Relaxed structures from a DFT study of the Σ93 (825)[11-2] symmetric tilt grain boundary in fcc Ir

They can include metastable forms and reference structures, such as a clean host or a free molecule. Learned potentials proposed many of the starting structures, and made any amorphous part.

One form of the boundary (Ir122), relaxed in r2SCAN:
122
Lattice="4.7091 0 0 0 15.1377 0 0 0 25.0394" pbc="T T T"
Ir 3.523 12.546 0
Ir 2.744 2.045 0.184
Ir 1.962 6.691 0.397
Ir 1.18 11.337 0.606
Ir 0.394 0.842 0.811
Ir 4.324 5.488 1.02
Ir 3.544 10.127 1.212
Ir 2.765 14.755 1.369
Ir 1.973 4.253 1.591
Ir 1.185 8.889 1.789
Ir 0.405 13.518 1.974
Ir 4.325 3.026 2.185
Ir 3.538 7.67 2.42
Ir 2.744 12.317 2.595
Ir 1.97 1.827 2.782
Ir 1.186 6.459 2.99
Ir 0.382 11.083 3.214
Ir 4.317 0.575 3.38
Ir 3.552 5.215 3.619
Ir 2.753 9.904 3.812
Ir 1.962 14.547 3.934
Ir 1.176 4.029 4.18
Ir 0.4 8.644 4.405
Ir 4.299 13.269 4.6
Ir 3.551 2.774 4.783
Ir 2.732 7.478 4.957
Ir 1.924 12.106 5.216
Ir 1.187 1.646 5.389
Ir 0.479 6.201 5.574
Ir 4.242 10.756 5.84
Ir 3.47 0.262 5.968
Ir 2.7 4.821 6.144
Ir 1.938 9.701 6.301
Ir 1.185 14.378 6.371
Ir 4.296 2.164 7.419
Ir 3.522 6.834 7.371
Ir 0.295 12.375 7.551
Ir 1.1 7.835 7.764
Ir 1.892 3.239 7.894
Ir 2.852 13.804 8.166
Ir 3.549 9.252 8.329
Ir 4.277 4.569 8.505
Ir 0.379 15.095 8.771
Ir 1.193 10.376 8.943
Ir 1.941 5.733 9.149
Ir 2.753 1.113 9.321
Ir 3.522 11.632 9.557
Ir 4.31 7.011 9.804
Ir 0.395 2.371 9.916
Ir 1.194 12.824 10.091
Ir 1.958 8.18 10.348
Ir 2.735 3.548 10.517
Ir 3.541 14.065 10.739
Ir 4.321 9.429 10.944
Ir 0.383 4.778 11.136
Ir 1.181 0.136 11.307
Ir 1.966 10.632 11.542
Ir 2.753 5.981 11.758
Ir 3.538 1.355 11.939
Ir 4.325 11.858 12.135
Ir 0.408 7.22 12.362
Ir 1.186 2.592 12.52
Ir 1.965 13.093 12.704
Ir 2.747 8.446 12.917
Ir 3.529 3.801 13.126
Ir 4.315 14.296 13.331
Ir 0.385 9.65 13.54
Ir 1.165 5.011 13.732
Ir 1.944 0.383 13.889
Ir 2.736 10.884 14.111
Ir 3.524 6.249 14.309
Ir 4.304 1.62 14.494
Ir 0.384 12.111 14.705
Ir 1.171 7.467 14.939
Ir 1.965 2.821 15.115
Ir 2.739 13.311 15.302
Ir 3.523 8.678 15.51
Ir 4.327 4.055 15.733
Ir 0.392 14.563 15.899
Ir 1.157 9.923 16.138
Ir 1.956 5.234 16.331
Ir 2.747 0.591 16.454
Ir 3.533 11.109 16.7
Ir 4.309 6.493 16.925
Ir 0.411 1.868 17.119
Ir 1.158 12.364 17.303
Ir 1.977 7.66 17.476
Ir 2.785 3.032 17.736
Ir 3.522 13.492 17.908
Ir 4.23 8.936 18.093
Ir 0.467 4.381 18.36
Ir 1.239 14.876 18.488
Ir 2.009 10.317 18.664
Ir 2.771 5.437 18.82
Ir 3.524 0.76 18.891
Ir 1.187 8.304 19.891
Ir 0.414 12.974 19.938
Ir 4.414 2.763 20.07
Ir 3.609 7.303 20.284
Ir 2.817 11.899 20.414
Ir 1.857 1.334 20.686
Ir 1.161 5.886 20.849
Ir 0.432 10.569 21.024
Ir 4.33 0.043 21.29
Ir 3.516 4.762 21.463
Ir 2.768 9.404 21.668
Ir 1.956 14.024 21.841
Ir 1.187 3.505 22.077
Ir 0.399 8.127 22.324
Ir 4.314 12.767 22.435
Ir 3.515 2.314 22.611
Ir 2.752 6.958 22.867
Ir 1.975 11.59 23.037
Ir 1.168 1.073 23.258
Ir 0.388 5.708 23.464
Ir 4.327 10.36 23.655
Ir 3.528 15.002 23.827
Ir 2.743 4.506 24.062
Ir 1.956 9.157 24.278
Ir 1.172 13.783 24.459
Ir 0.384 3.28 24.655
Ir 4.301 7.917 24.882

One form of the boundary (Ir120), relaxed in r2SCAN:
120
Lattice="4.7091 0 0 0 15.1377 0 0 0 24.6496" pbc="T T T"
Ir 4.004 4.602 0.158
Ir 3.211 9.238 0.292
Ir 2.428 13.859 0.482
Ir 1.657 3.395 0.787
Ir 0.866 8.011 0.908
Ir 0.08 12.645 1.083
Ir 4.01 2.182 1.369
Ir 3.222 6.81 1.527
Ir 2.435 11.424 1.689
Ir 1.648 0.932 1.929
Ir 0.869 5.577 2.162
Ir 0.084 10.207 2.26
Ir 4.018 14.865 2.438
Ir 3.216 4.371 2.767
Ir 2.418 8.989 2.903
Ir 1.635 13.611 3.081
Ir 0.871 3.161 3.419
Ir 0.069 7.795 3.524
Ir 4.02 12.368 3.636
Ir 3.247 1.9 3.907
Ir 2.398 6.607 4.091
Ir 1.627 11.117 4.323
Ir 0.824 0.65 4.525
Ir 0.044 5.405 4.741
Ir 4.008 9.955 4.824
Ir 3.261 14.56 4.879
Ir 0.899 13.425 5.861
Ir 1.997 2.369 6.066
Ir 4.359 3.181 6.124
Ir 2.357 4.988 6.097
Ir 3.818 7.647 6.072
Ir 3.207 12.228 6.095
Ir 1.412 8.973 6.574
Ir 2.986 14.658 7.276
Ir 4.684 5.439 7.437
Ir 3.824 10.042 7.375
Ir 0.644 0.677 7.602
Ir 1.45 11.323 7.865
Ir 2.286 6.69 8.038
Ir 3.108 1.963 8.291
Ir 4.664 7.859 8.643
Ir 3.826 12.478 8.582
Ir 0.708 3.217 8.788
Ir 1.436 13.685 9.115
Ir 2.267 9.084 9.256
Ir 3.071 4.442 9.4
Ir 3.845 14.931 9.714
Ir 4.623 10.299 9.925
Ir 0.734 5.637 10.015
Ir 1.481 1.024 10.246
Ir 2.26 11.514 10.504
Ir 3.078 6.897 10.622
Ir 3.848 2.251 10.828
Ir 4.615 12.729 11.119
Ir 0.715 8.09 11.252
Ir 1.5 3.476 11.4
Ir 2.257 13.947 11.703
Ir 3.047 9.309 11.884
Ir 3.844 4.692 12.008
Ir 4.621 0.045 12.242
Ir 0.705 10.536 12.483
Ir 1.499 5.9 12.617
Ir 2.281 1.279 12.807
Ir 3.052 11.742 13.112
Ir 3.843 7.127 13.233
Ir 4.629 2.493 13.408
Ir 0.699 12.955 13.694
Ir 1.487 8.328 13.852
Ir 2.275 3.713 14.014
Ir 3.061 14.206 14.254
Ir 3.84 9.561 14.487
Ir 4.625 4.93 14.584
Ir 0.691 0.273 14.762
Ir 1.493 10.767 15.092
Ir 2.292 6.149 15.228
Ir 3.074 1.527 15.406
Ir 3.838 11.977 15.744
Ir 4.64 7.342 15.849
Ir 0.689 2.77 15.961
Ir 1.462 13.238 16.232
Ir 2.311 8.531 16.416
Ir 3.083 4.021 16.648
Ir 3.885 14.488 16.85
Ir 0.701 5.183 17.149
Ir 4.665 9.733 17.066
Ir 1.448 0.577 17.204
Ir 3.81 1.713 18.186
Ir 1.502 2.91 18.42
Ir 0.891 7.491 18.397
Ir 2.353 10.15 18.422
Ir 0.35 11.956 18.449
Ir 2.712 12.768 18.391
Ir 3.297 6.164 18.899
Ir 1.723 0.48 19.601
Ir 0.885 5.095 19.7
Ir 0.025 9.698 19.761
Ir 4.065 14.461 19.927
Ir 3.26 3.814 20.19
Ir 2.423 8.447 20.363
Ir 1.601 13.175 20.616
Ir 0.883 2.659 20.907
Ir 0.045 7.279 20.968
Ir 4.001 11.921 21.113
Ir 3.273 1.453 21.44
Ir 2.442 6.054 21.581
Ir 1.638 10.696 21.725
Ir 0.864 0.206 22.039
Ir 0.086 4.839 22.249
Ir 3.976 9.5 22.34
Ir 3.228 14.114 22.571
Ir 2.449 3.624 22.829
Ir 1.631 8.241 22.947
Ir 0.861 12.887 23.152
Ir 0.094 2.409 23.444
Ir 3.994 7.048 23.577
Ir 3.209 11.662 23.725
Ir 2.452 1.191 24.028
Ir 1.662 5.829 24.209
Ir 0.865 10.445 24.333
Ir 0.088 15.093 24.567

One form of the boundary (Ir122), relaxed in r2SCAN:
122
Lattice="4.7091 0 0 0 15.1377 0 0 0 25.052" pbc="T T T"
Ir 3.263 5.995 0.189
Ir 2.456 10.605 0.411
Ir 1.682 0.133 0.587
Ir 0.917 4.778 0.755
Ir 0.115 9.386 0.981
Ir 4.036 14.021 1.175
Ir 3.267 3.545 1.347
Ir 2.473 8.16 1.577
Ir 1.669 12.782 1.787
Ir 0.912 2.331 1.951
Ir 0.108 6.973 2.213
Ir 4.02 11.577 2.391
Ir 3.244 1.072 2.562
Ir 2.474 5.743 2.785
Ir 1.687 10.318 3.003
Ir 0.913 14.988 3.142
Ir 0.136 4.551 3.327
Ir 4.026 9.175 3.616
Ir 3.242 13.774 3.771
Ir 2.471 3.302 3.948
Ir 1.672 7.925 4.216
Ir 0.881 12.521 4.328
Ir 0.082 2.131 4.436
Ir 4.011 6.934 5.036
Ir 3.235 11.413 5.044
Ir 2.504 0.872 5.157
Ir 1.63 5.473 5.376
Ir 0.887 10.057 5.553
Ir 0.108 14.694 5.608
Ir 4.007 4.419 5.759
Ir 0.693 1.656 6.839
Ir 2.233 7.47 6.914
Ir 1.455 12.162 6.855
Ir 2.965 2.657 7.203
Ir 3.739 13.197 7.303
Ir 4.546 8.566 7.367
Ir 0.762 4.083 7.792
Ir 2.199 9.906 8.022
Ir 1.452 14.551 7.952
Ir 3.047 5.3 8.284
Ir 3.803 0.584 8.595
Ir 4.568 11.091 8.689
Ir 0.687 6.509 8.891
Ir 1.47 1.876 9.257
Ir 2.222 12.339 9.343
Ir 3.036 7.717 9.449
Ir 3.825 3.071 9.751
Ir 4.579 13.524 9.919
Ir 0.662 8.932 10.067
Ir 1.478 4.321 10.342
Ir 2.24 14.766 10.554
Ir 3.016 10.115 10.678
Ir 3.828 5.52 10.907
Ir 4.608 0.848 11.161
Ir 0.667 11.328 11.322
Ir 1.467 6.733 11.515
Ir 2.268 2.091 11.769
Ir 3.031 12.571 11.904
Ir 3.819 7.953 12.083
Ir 4.617 3.326 12.312
Ir 0.666 13.785 12.509
Ir 1.446 9.143 12.715
Ir 2.254 4.533 12.937
Ir 3.027 15.005 13.113
Ir 3.792 10.359 13.281
Ir 4.594 5.752 13.507
Ir 0.673 1.116 13.701
Ir 1.442 11.592 13.873
Ir 2.236 6.977 14.103
Ir 3.04 2.356 14.313
Ir 3.797 12.807 14.477
Ir 4.601 8.165 14.739
Ir 0.689 3.561 14.917
Ir 1.465 14.066 15.088
Ir 2.235 9.395 15.311
Ir 3.022 4.819 15.529
Ir 3.797 0.149 15.668
Ir 4.573 10.587 15.853
Ir 0.683 5.963 16.142
Ir 1.467 1.364 16.297
Ir 2.238 11.836 16.474
Ir 3.037 7.213 16.742
Ir 3.828 2.617 16.854
Ir 4.627 13.006 16.962
Ir 1.474 3.725 17.57
Ir 0.698 8.204 17.562
Ir 2.205 14.266 17.683
Ir 3.08 9.665 17.902
Ir 4.601 0.444 18.134
Ir 3.822 5.08 18.079
Ir 0.703 10.719 18.285
Ir 3.254 2.976 19.381
Ir 2.476 7.668 19.44
Ir 4.016 13.481 19.365
Ir 1.744 12.48 19.729
Ir 0.97 1.941 19.829
Ir 0.163 6.571 19.893
Ir 3.947 11.055 20.318
Ir 3.257 0.587 20.478
Ir 2.51 5.231 20.548
Ir 1.662 9.837 20.81
Ir 0.906 14.553 21.121
Ir 0.141 4.047 21.215
Ir 4.022 8.629 21.417
Ir 3.24 13.261 21.783
Ir 2.488 2.799 21.869
Ir 1.673 7.421 21.975
Ir 0.884 12.067 22.277
Ir 0.13 1.613 22.445
Ir 4.047 6.205 22.593
Ir 3.231 10.817 22.868
Ir 2.47 0.372 23.08
Ir 1.693 5.022 23.204
Ir 0.881 9.617 23.433
Ir 0.101 14.29 23.687
Ir 4.042 3.809 23.848
Ir 3.242 8.405 24.041
Ir 2.441 13.046 24.295
Ir 1.678 2.566 24.43
Ir 0.89 7.184 24.609
Ir 0.092 11.812 24.838
Ir 4.043 1.352 25.035

One form of the boundary (Ir242), relaxed in r2SCAN:
242
Lattice="9.4182 0 0 0 15.1377 0 0 0 24.8573" pbc="T T T"
Ir 1.598 8.927 0.019
Ir 6.312 8.934 0.033
Ir 0.826 13.579 0.233
Ir 5.533 13.585 0.23
Ir 0.02 3.065 0.446
Ir 4.732 3.068 0.435
Ir 3.949 7.712 0.63
Ir 8.678 7.719 0.633
Ir 3.191 12.357 0.805
Ir 7.896 12.363 0.815
Ir 2.388 1.839 1.025
Ir 7.097 1.844 1.02
Ir 1.6 6.473 1.21
Ir 6.31 6.473 1.199
Ir 0.83 11.121 1.401
Ir 5.534 11.129 1.407
Ir 0.035 0.615 1.611
Ir 4.742 0.619 1.614
Ir 8.666 5.244 1.833
Ir 3.951 5.251 1.797
Ir 3.169 9.918 2.039
Ir 7.885 9.915 2.004
Ir 2.383 14.565 2.233
Ir 7.093 14.569 2.235
Ir 1.606 4.042 2.407
Ir 6.305 4.028 2.412
Ir 0.816 8.675 2.622
Ir 5.498 8.658 2.608
Ir 0.029 13.323 2.82
Ir 4.737 13.314 2.818
Ir 3.964 2.801 3.041
Ir 8.674 2.78 3.031
Ir 3.176 7.471 3.223
Ir 7.891 7.455 3.176
Ir 2.395 12.152 3.382
Ir 7.101 12.154 3.392
Ir 1.597 1.636 3.643
Ir 6.305 1.622 3.657
Ir 0.824 6.228 3.814
Ir 5.519 6.217 3.79
Ir 0.024 10.889 4.006
Ir 4.704 10.87 4.06
Ir 3.962 0.379 4.242
Ir 8.667 0.384 4.248
Ir 3.156 5.037 4.375
Ir 7.873 4.999 4.357
Ir 7.031 9.72 4.47
Ir 2.34 9.705 4.641
Ir 6.273 14.343 4.82
Ir 1.565 14.388 4.826
Ir 0.854 3.842 5.037
Ir 5.557 3.833 5.04
Ir 4.692 8.348 5.21
Ir 0.046 8.392 5.183
Ir 3.904 13.048 5.437
Ir 8.605 13.053 5.433
Ir 3.163 2.489 5.573
Ir 7.881 2.498 5.577
Ir 7.073 7.171 5.625
Ir 2.378 7.285 5.722
Ir 1.597 12.003 5.809
Ir 6.301 11.941 5.871
Ir 7.751 9.279 6.834
Ir 3.848 4.562 6.851
Ir 8.58 4.573 6.85
Ir 4.694 15.037 6.883
Ir 9.393 15.034 6.89
Ir 5.132 9.992 6.97
Ir 0.711 10.116 7.108
Ir 6.14 5.539 7.249
Ir 1.447 5.583 7.29
Ir 2.282 1.03 7.425
Ir 6.996 1.043 7.44
Ir 3.189 11.582 7.712
Ir 7.978 11.678 7.742
Ir 3.924 6.989 7.858
Ir 8.582 6.994 7.852
Ir 4.647 2.314 7.985
Ir 9.36 2.323 7.99
Ir 0.794 12.874 8.269
Ir 5.489 12.859 8.265
Ir 1.57 8.11 8.461
Ir 6.201 8.143 8.534
Ir 2.303 3.497 8.676
Ir 7.015 3.504 8.67
Ir 3.141 14.031 8.831
Ir 7.839 14.067 8.862
Ir 3.864 9.399 9.098
Ir 8.627 9.436 9.197
Ir 4.664 4.761 9.311
Ir 9.364 4.77 9.315
Ir 0.758 0.132 9.417
Ir 5.475 0.131 9.418
Ir 6.258 10.627 9.626
Ir 1.56 10.586 9.655
Ir 2.32 5.931 9.87
Ir 7.016 5.951 9.865
Ir 3.103 1.315 10.034
Ir 7.814 1.346 10.053
Ir 3.923 11.846 10.259
Ir 8.638 11.866 10.293
Ir 4.667 7.179 10.488
Ir 9.398 7.191 10.473
Ir 5.45 2.538 10.639
Ir 0.746 2.532 10.654
Ir 1.566 13.058 10.858
Ir 6.269 13.056 10.852
Ir 2.335 8.394 11.075
Ir 7.043 8.404 11.092
Ir 3.11 3.739 11.282
Ir 7.819 3.755 11.276
Ir 3.91 14.263 11.467
Ir 8.615 14.275 11.471
Ir 0.001 9.634 11.707
Ir 4.696 9.628 11.66
Ir 0.766 4.986 11.87
Ir 5.477 4.989 11.882
Ir 1.551 0.357 12.034
Ir 6.258 0.364 12.037
Ir 2.342 10.867 12.242
Ir 7.048 10.872 12.236
Ir 7.82 6.21 12.447
Ir 3.106 6.204 12.462
Ir 3.885 1.553 12.659
Ir 8.592 1.559 12.662
Ir 4.687 12.069 12.864
Ir 9.398 12.072 12.875
Ir 0.74 7.419 13.062
Ir 5.469 7.426 13.058
Ir 1.522 2.775 13.244
Ir 6.228 2.781 13.233
Ir 2.321 13.294 13.449
Ir 7.03 13.299 13.453
Ir 3.108 8.664 13.628
Ir 7.818 8.665 13.638
Ir 3.885 4.009 13.836
Ir 8.589 4.017 13.83
Ir 4.676 14.519 14.042
Ir 9.383 14.522 14.039
Ir 5.467 9.887 14.225
Ir 0.752 9.894 14.262
Ir 1.534 5.223 14.433
Ir 6.25 5.22 14.468
Ir 2.325 0.568 14.664
Ir 7.036 0.572 14.661
Ir 3.114 11.109 14.841
Ir 7.813 11.096 14.836
Ir 3.92 6.48 15.037
Ir 8.602 6.463 15.051
Ir 4.682 1.824 15.247
Ir 9.389 1.814 15.249
Ir 5.454 12.336 15.47
Ir 0.744 12.358 15.459
Ir 1.527 7.683 15.604
Ir 6.242 7.667 15.651
Ir 2.317 2.984 15.82
Ir 7.023 2.985 15.811
Ir 3.114 13.516 16.086
Ir 7.822 13.501 16.071
Ir 3.899 8.921 16.219
Ir 8.594 8.909 16.243
Ir 9.394 4.249 16.435
Ir 4.714 4.268 16.489
Ir 0.751 14.753 16.676
Ir 5.456 14.759 16.67
Ir 1.545 10.139 16.786
Ir 6.262 10.1 16.803
Ir 2.387 5.418 16.899
Ir 7.078 5.433 17.069
Ir 3.145 0.795 17.249
Ir 7.853 0.75 17.255
Ir 3.861 11.305 17.469
Ir 8.565 11.296 17.466
Ir 9.372 6.746 17.611
Ir 4.726 6.789 17.638
Ir 0.813 2.085 17.862
Ir 5.514 2.089 17.866
Ir 1.537 12.64 18.005
Ir 6.255 12.648 18.001
Ir 2.345 7.967 18.054
Ir 7.821 3.135 18.238
Ir 7.04 7.853 18.151
Ir 3.117 3.197 18.3
Ir 0.025 0.104 19.319
Ir 4.724 0.101 19.312
Ir 1.667 5.859 19.263
Ir 0.839 10.565 19.279
Ir 5.57 10.575 19.279
Ir 4.286 5.146 19.399
Ir 8.707 5.021 19.537
Ir 3.278 9.599 19.678
Ir 7.971 9.555 19.718
Ir 2.422 14.095 19.869
Ir 7.137 14.108 19.854
Ir 6.229 3.555 20.141
Ir 1.44 3.46 20.17
Ir 0.836 8.144 20.281
Ir 5.494 8.149 20.287
Ir 0.058 12.815 20.419
Ir 4.771 12.823 20.414
Ir 3.93 2.278 20.693
Ir 8.624 2.264 20.698
Ir 7.848 7.028 20.89
Ir 3.217 6.995 20.963
Ir 2.404 11.633 21.099
Ir 7.115 11.641 21.105
Ir 1.579 1.07 21.291
Ir 6.277 1.107 21.259
Ir 5.554 5.738 21.527
Ir 0.791 5.702 21.626
Ir 0.054 10.367 21.743
Ir 4.754 10.376 21.74
Ir 3.943 15.006 21.847
Ir 8.66 15.005 21.846
Ir 3.16 4.51 22.055
Ir 7.858 4.551 22.083
Ir 2.402 9.187 22.294
Ir 7.099 9.207 22.298
Ir 1.605 13.792 22.482
Ir 6.315 13.823 22.462
Ir 0.78 3.272 22.721
Ir 5.496 3.292 22.688
Ir 0.02 7.947 22.902
Ir 4.751 7.959 22.917
Ir 3.969 12.599 23.068
Ir 8.672 12.606 23.082
Ir 3.149 2.081 23.28
Ir 7.852 2.08 23.286
Ir 2.375 6.734 23.52
Ir 7.083 6.744 23.504
Ir 1.599 11.383 23.704
Ir 6.308 11.398 23.711
Ir 0.804 0.863 23.9
Ir 5.509 0.874 23.895
Ir 4.722 5.509 24.089
Ir 9.417 5.504 24.135
Ir 3.941 10.149 24.311
Ir 8.652 10.152 24.299
Ir 3.16 14.774 24.465
Ir 7.867 14.78 24.463
Ir 2.37 4.265 24.665
Ir 7.076 4.271 24.671

The cleaved cell (Ir122), relaxed in r2SCAN:
122
Lattice="4.7091 0 0 0 15.1377 0 0 0 38.0394" pbc="T T F"
Ir 3.513 6.773 6.978
Ir 4.278 2.146 7.184
Ir 0.35 12.664 7.376
Ir 1.169 7.933 7.49
Ir 1.942 3.29 7.68
Ir 2.718 13.773 7.867
Ir 3.505 9.131 8.035
Ir 4.304 4.545 8.102
Ir 0.385 15.056 8.293
Ir 1.167 10.387 8.559
Ir 1.945 5.715 8.768
Ir 2.723 1.078 8.949
Ir 3.504 11.549 9.085
Ir 4.331 6.954 9.4
Ir 0.406 2.319 9.599
Ir 1.19 12.795 9.788
Ir 1.968 8.181 10.009
Ir 2.765 3.547 10.199
Ir 3.552 14.051 10.39
Ir 4.329 9.414 10.588
Ir 0.402 4.773 10.767
Ir 1.184 0.115 10.951
Ir 1.977 10.627 11.192
Ir 2.768 5.98 11.396
Ir 3.549 1.34 11.576
Ir 4.327 11.831 11.767
Ir 0.406 7.198 11.964
Ir 1.191 2.567 12.149
Ir 1.968 13.068 12.326
Ir 2.747 8.428 12.545
Ir 3.532 3.784 12.76
Ir 4.305 14.272 12.959
Ir 0.382 9.623 13.171
Ir 1.162 4.991 13.366
Ir 1.94 0.36 13.525
Ir 2.73 10.861 13.76
Ir 3.525 6.229 13.957
Ir 4.31 1.604 14.135
Ir 0.388 12.098 14.344
Ir 1.175 7.448 14.575
Ir 1.97 2.807 14.764
Ir 2.741 13.293 14.949
Ir 3.521 8.655 15.147
Ir 4.326 4.038 15.377
Ir 0.387 14.543 15.54
Ir 1.156 9.9 15.776
Ir 1.954 5.216 15.969
Ir 2.745 0.574 16.078
Ir 3.534 11.083 16.333
Ir 4.31 6.469 16.559
Ir 0.414 1.851 16.746
Ir 1.162 12.343 16.934
Ir 1.975 7.643 17.116
Ir 2.792 3.009 17.393
Ir 3.518 13.453 17.561
Ir 4.231 8.914 17.731
Ir 0.473 4.369 18.018
Ir 1.254 14.875 18.121
Ir 2.023 10.314 18.312
Ir 3.543 0.734 18.513
Ir 2.776 5.425 18.459
Ir 1.188 8.302 19.526
Ir 0.422 12.994 19.58
Ir 4.378 2.745 19.727
Ir 3.608 7.306 19.918
Ir 2.828 11.938 20.022
Ir 1.877 1.345 20.308
Ir 1.164 5.884 20.479
Ir 0.437 10.578 20.646
Ir 4.33 0.074 20.923
Ir 3.516 4.774 21.105
Ir 2.769 9.42 21.293
Ir 1.956 14.038 21.48
Ir 1.18 3.514 21.706
Ir 0.39 8.143 21.962
Ir 4.308 12.785 22.07
Ir 3.511 2.331 22.263
Ir 2.741 6.974 22.499
Ir 1.972 11.607 22.662
Ir 1.167 1.087 22.892
Ir 0.387 5.724 23.09
Ir 4.325 10.376 23.275
Ir 3.529 15.017 23.464
Ir 2.742 4.529 23.695
Ir 1.956 9.173 23.904
Ir 1.171 13.798 24.082
Ir 0.375 3.292 24.279
Ir 4.294 7.929 24.514
Ir 3.517 12.56 24.673
Ir 2.737 2.054 24.868
Ir 1.95 6.703 25.08
Ir 1.177 11.353 25.28
Ir 0.392 0.859 25.495
Ir 4.323 5.5 25.713
Ir 3.546 10.136 25.89
Ir 2.76 14.767 26.075
Ir 1.972 4.262 26.272
Ir 1.194 8.909 26.464
Ir 0.413 13.549 26.644
Ir 4.332 3.058 26.847
Ir 3.538 7.684 27.088
Ir 2.756 12.342 27.273
Ir 1.975 1.845 27.451
Ir 1.197 6.483 27.649
Ir 0.41 11.116 27.84
Ir 4.323 0.612 28.03
Ir 3.544 5.226 28.251
Ir 2.76 9.887 28.44
Ir 1.976 14.523 28.64
Ir 1.15 3.98 28.954
Ir 0.369 8.647 29.091
Ir 4.3 13.283 29.271
Ir 3.522 2.819 29.48
Ir 2.74 7.487 29.746
Ir 1.95 12.113 29.937
Ir 1.151 1.562 30.005
Ir 0.364 6.204 30.173
Ir 4.297 10.859 30.359
Ir 3.523 0.364 30.55
Ir 2.704 5.095 30.663
Ir 1.923 9.715 30.856
Ir 1.158 14.341 31.061

The cleaved cell (Ir122), relaxed in r2SCAN:
122
Lattice="4.7091 0 0 0 15.1377 0 0 0 38.0394" pbc="T T F"
Ir 1.925 0.97 6.875
Ir 3.495 6.845 7.259
Ir 4.285 2.12 7.389
Ir 0.346 12.687 7.625
Ir 1.15 7.979 7.769
Ir 1.929 3.333 7.927
Ir 2.702 13.865 8.119
Ir 3.496 9.195 8.325
Ir 4.279 4.573 8.456
Ir 0.334 15.052 8.623
Ir 1.145 10.444 8.849
Ir 1.923 5.747 9.001
Ir 2.747 1.154 9.312
Ir 3.49 11.619 9.381
Ir 4.309 6.997 9.675
Ir 0.392 2.39 9.909
Ir 1.173 12.853 10.062
Ir 1.952 8.249 10.294
Ir 2.735 3.601 10.483
Ir 3.525 14.102 10.686
Ir 4.31 9.464 10.875
Ir 0.387 4.831 11.065
Ir 1.165 0.164 11.258
Ir 1.957 10.683 11.477
Ir 2.749 6.032 11.674
Ir 3.529 1.398 11.867
Ir 4.301 11.896 12.048
Ir 0.39 7.254 12.24
Ir 1.165 2.62 12.459
Ir 1.937 13.112 12.632
Ir 2.731 8.484 12.833
Ir 3.515 3.833 13.058
Ir 4.28 14.333 13.257
Ir 0.364 9.682 13.452
Ir 1.146 5.048 13.655
Ir 1.923 0.413 13.833
Ir 2.709 10.917 14.049
Ir 3.508 6.286 14.238
Ir 4.289 1.654 14.461
Ir 0.362 12.153 14.639
Ir 1.157 7.501 14.848
Ir 1.944 2.849 15.054
Ir 2.721 13.346 15.246
Ir 3.508 8.717 15.431
Ir 4.31 4.093 15.664
Ir 0.365 14.6 15.84
Ir 1.139 9.958 16.049
Ir 1.939 5.275 16.248
Ir 2.719 0.627 16.401
Ir 3.511 11.133 16.637
Ir 4.294 6.532 16.835
Ir 0.405 1.911 17.109
Ir 1.142 12.385 17.235
Ir 1.96 7.716 17.392
Ir 2.783 3.066 17.672
Ir 3.525 13.52 17.84
Ir 4.242 8.95 18.04
Ir 0.47 4.459 18.286
Ir 1.216 14.869 18.426
Ir 1.953 10.296 18.568
Ir 2.772 5.48 18.728
Ir 3.501 0.776 18.854
Ir 1.217 8.253 19.83
Ir 4.512 2.77 19.937
Ir 0.413 12.923 19.864
Ir 3.637 7.282 20.218
Ir 2.816 11.836 20.349
Ir 1.83 1.248 20.639
Ir 1.155 5.808 20.756
Ir 0.432 10.508 20.933
Ir 4.317 15.098 21.235
Ir 3.527 4.69 21.39
Ir 2.772 9.342 21.617
Ir 1.949 13.95 21.782
Ir 1.192 3.431 22.015
Ir 0.403 8.068 22.27
Ir 4.317 12.699 22.373
Ir 3.513 2.238 22.516
Ir 2.749 6.888 22.788
Ir 1.973 11.524 22.967
Ir 1.158 1.002 23.19
Ir 0.394 5.645 23.377
Ir 4.334 10.296 23.579
Ir 3.525 14.933 23.785
Ir 2.751 4.44 23.981
Ir 1.965 9.09 24.203
Ir 1.167 13.714 24.386
Ir 0.377 3.206 24.578
Ir 4.3 7.845 24.819
Ir 3.523 12.469 24.969
Ir 2.736 1.974 25.164
Ir 1.956 6.614 25.377
Ir 1.194 11.282 25.591
Ir 0.4 0.773 25.808
Ir 4.329 5.411 26
Ir 3.555 10.046 26.187
Ir 2.762 14.676 26.375
Ir 1.98 4.181 26.553
Ir 1.2 8.821 26.755
Ir 0.414 13.473 26.943
Ir 4.333 2.964 27.151
Ir 3.543 7.616 27.396
Ir 2.766 12.261 27.561
Ir 1.992 1.756 27.733
Ir 1.198 6.391 27.947
Ir 0.411 11.03 28.136
Ir 4.332 0.509 28.348
Ir 3.544 5.15 28.538
Ir 2.767 9.799 28.736
Ir 1.941 14.394 29.059
Ir 1.157 3.915 29.182
Ir 0.379 8.556 29.39
Ir 4.314 13.234 29.572
Ir 3.537 2.761 29.823
Ir 2.735 7.383 30.054
Ir 1.946 11.977 30.108
Ir 1.162 1.479 30.266
Ir 0.371 6.125 30.461
Ir 4.319 10.777 30.655
Ir 3.498 0.372 30.763
Ir 2.71 4.981 30.951
Ir 1.954 9.619 31.165
